Relaxed structures from a DFT study of a free-standing (111) film of 5 cation layers cut from monoclinic (P21/c) ZrO2; with 2 × (O replaced by NH) on each face per 49 Å² cell

They can include metastable forms, forms that only their symmetry keeps from distorting, and reference structures, such as a clean host or a free molecule. Many lattices were held, and may come from another functional. Learned potentials proposed many of the starting structures, and made any amorphous part.

A film (4 H, 4 N, 36 O and 20 Zr atoms), relaxed in r2SCAN+rVV10:
64
Lattice="7.3283 0 0 -3.1496 6.743 0 0 0 29.8" pbc="T T F"
H -0.346 6.256 7.011
H -1.884 5.805 7.273
N -1.022 6.063 7.747
O 1.78 5.427 8.342
O -0.267 1.024 8.433
O 3.566 2.022 8.621
Zr 5.246 0.619 9.134
Zr 1.653 1.152 9.152
Zr 3.17 4.084 9.387
Zr -0.069 4.739 9.368
N 1.292 3.171 9.716
O 5.299 4.184 9.723
O 0.088 6.627 10.178
O 3.035 5.911 10.446
O 5.563 1.631 10.886
O 1.118 0.924 11.151
O 3.335 3.361 11.347
O -0.14 4.415 11.556
Zr 5.319 3.409 11.867
Zr 1.384 2.932 11.956
Zr 6.563 0.199 12.158
Zr -0.48 6.5 12.255
O -2.378 5.504 12.592
O 1.502 6.584 12.787
O -0.457 2.205 12.98
O 2.398 1.513 13.25
O 1.875 3.994 13.686
O 4.718 3.256 13.939
O -0.414 5.619 14.22
O 3.485 6.68 14.381
Zr -2.329 5.216 14.827
Zr 1.578 5.706 14.758
Zr 6.263 2.057 15.041
Zr 2.842 2.548 14.973
O 4.356 1.084 15.418
O 0.927 2.144 15.58
O 3.123 4.507 15.86
O -1.362 3.77 16.114
O -1.885 6.25 16.549
O 0.969 5.559 16.82
O 6.34 1.179 17.012
O 2.891 2.26 17.207
Zr 0.993 1.263 17.545
Zr 4.428 0.822 17.642
Zr -0.872 4.833 17.843
Zr 2.52 4.355 17.933
O 0.652 3.349 18.243
O 4.505 4.405 18.453
O 2.543 0.098 18.648
O 2.276 6.133 18.914
O 4.806 1.855 19.352
O 0.424 1.139 19.622
O 2.541 3.581 20.076
N -0.78 4.596 20.084
Zr 0.581 3.028 20.431
Zr 4.671 3.684 20.413
Zr -1.144 6.615 20.647
Zr 5.742 0.406 20.664
O 4.274 5.743 21.178
O 3.927 0.001 21.366
O 6.059 2.34 21.458
N 1.533 1.703 22.053
H 2.395 1.96 22.526
H 0.858 1.509 22.789

A film (4 H, 4 N, 36 O and 20 Zr atoms), relaxed in r2SCAN+rVV10:
64
Lattice="7.3283 0 0 -3.1496 6.743 0 0 0 29.8" pbc="T T F"
H -0.393 6.269 6.982
H -1.931 5.821 7.254
N -1.064 6.067 7.721
O 1.814 5.362 8.351
O -0.254 1.008 8.504
O 3.513 2.098 8.603
Zr 5.229 0.6 9.187
Zr 1.718 1.106 9.162
Zr 3.229 4.11 9.413
Zr -0.071 4.807 9.353
O 5.267 4.228 9.721
O 1.307 3.186 9.762
N 0.069 6.63 10.152
O 3.021 5.918 10.484
O 5.565 1.659 10.905
O 1.08 0.988 11.177
O 3.314 3.352 11.342
O -0.146 4.368 11.553
Zr 5.315 3.417 11.906
Zr 1.382 2.937 12.025
Zr 6.566 0.218 12.187
Zr -0.478 6.506 12.218
O -2.383 5.509 12.591
O 1.5 6.598 12.815
O -0.468 2.219 13.025
O 2.388 1.512 13.281
O 1.875 3.991 13.715
O 4.705 3.265 13.962
O -0.413 5.587 14.231
O 3.488 6.686 14.403
Zr -2.324 5.229 14.845
Zr 1.564 5.72 14.781
Zr 2.839 2.549 15.004
Zr 6.258 2.065 15.076
O 4.351 1.087 15.447
O 0.92 2.158 15.612
O 3.113 4.515 15.884
O -1.382 3.772 16.147
O -1.88 6.261 16.568
O 0.96 5.567 16.847
O 6.335 1.178 17.041
O 2.887 2.266 17.235
Zr 0.987 1.269 17.573
Zr 4.421 0.826 17.672
Zr -0.88 4.838 17.87
Zr 2.514 4.363 17.955
O 0.645 3.356 18.27
O 4.496 4.418 18.481
O 2.535 0.105 18.677
O 2.265 6.137 18.944
O 4.801 1.863 19.379
O 0.417 1.145 19.65
O 2.535 3.585 20.104
N -0.787 4.602 20.111
Zr 4.662 3.691 20.441
Zr 0.575 3.034 20.458
Zr 5.734 0.413 20.694
Zr -1.151 6.621 20.676
O 4.266 5.75 21.207
O 3.919 0.01 21.394
O 6.051 2.347 21.485
N 1.524 1.71 22.082
H 2.386 1.967 22.554
H 0.848 1.518 22.818

A film (4 H, 4 N, 36 O and 20 Zr atoms), relaxed in r2SCAN+rVV10:
64
Lattice="7.3283 0 0 -3.1496 6.743 0 0 0 29.9" pbc="T T F"
H -0.388 6.263 7.007
H -1.926 5.813 7.28
N -1.058 6.06 7.746
O 1.819 5.356 8.378
O -0.25 1 8.53
O 3.516 2.093 8.627
Zr 5.233 0.593 9.215
Zr 1.721 1.1 9.185
Zr 3.235 4.102 9.439
Zr -0.067 4.8 9.38
O 5.271 4.226 9.745
O 1.31 3.18 9.788
N 0.073 6.626 10.175
O 3.021 5.911 10.512
O 5.573 1.657 10.929
O 1.084 0.982 11.201
O 3.32 3.338 11.366
O -0.143 4.364 11.579
Zr 5.317 3.411 11.939
Zr 1.386 2.932 12.05
Zr 6.57 0.217 12.21
Zr -0.476 6.502 12.238
O -2.383 5.504 12.615
O 1.5 6.604 12.838
O -0.462 2.216 13.051
O 2.379 1.502 13.313
O 1.894 3.992 13.731
O 4.711 3.26 13.99
O -0.41 5.575 14.248
O 3.49 6.686 14.425
Zr 1.565 5.714 14.793
Zr -2.325 5.231 14.864
Zr 2.832 2.537 15.036
Zr 6.27 2.055 15.107
O 4.346 1.083 15.475
O 0.917 2.194 15.652
O 3.125 4.509 15.909
O -1.386 3.778 16.168
O -1.872 6.266 16.587
O 0.969 5.554 16.849
O 6.336 1.166 17.062
O 2.89 2.264 17.285
Zr 4.416 0.808 17.691
Zr 0.984 1.266 17.661
Zr -0.879 4.836 17.85
Zr 2.518 4.357 17.96
O 0.651 3.405 18.321
O 4.516 4.43 18.533
O 2.573 0.043 18.699
O 2.264 6.112 18.971
O 4.815 1.857 19.388
N 0.435 1.142 19.724
O -0.803 4.588 20.112
O 2.566 3.543 20.155
Zr 0.575 2.968 20.52
Zr 4.602 3.664 20.46
Zr 5.756 0.43 20.686
Zr -1.212 6.667 20.714
O 4.319 5.676 21.272
O 3.908 0.024 21.369
O 6.018 2.411 21.522
N 1.566 1.708 22.153
H 2.433 1.956 22.62
H 0.896 1.506 22.893
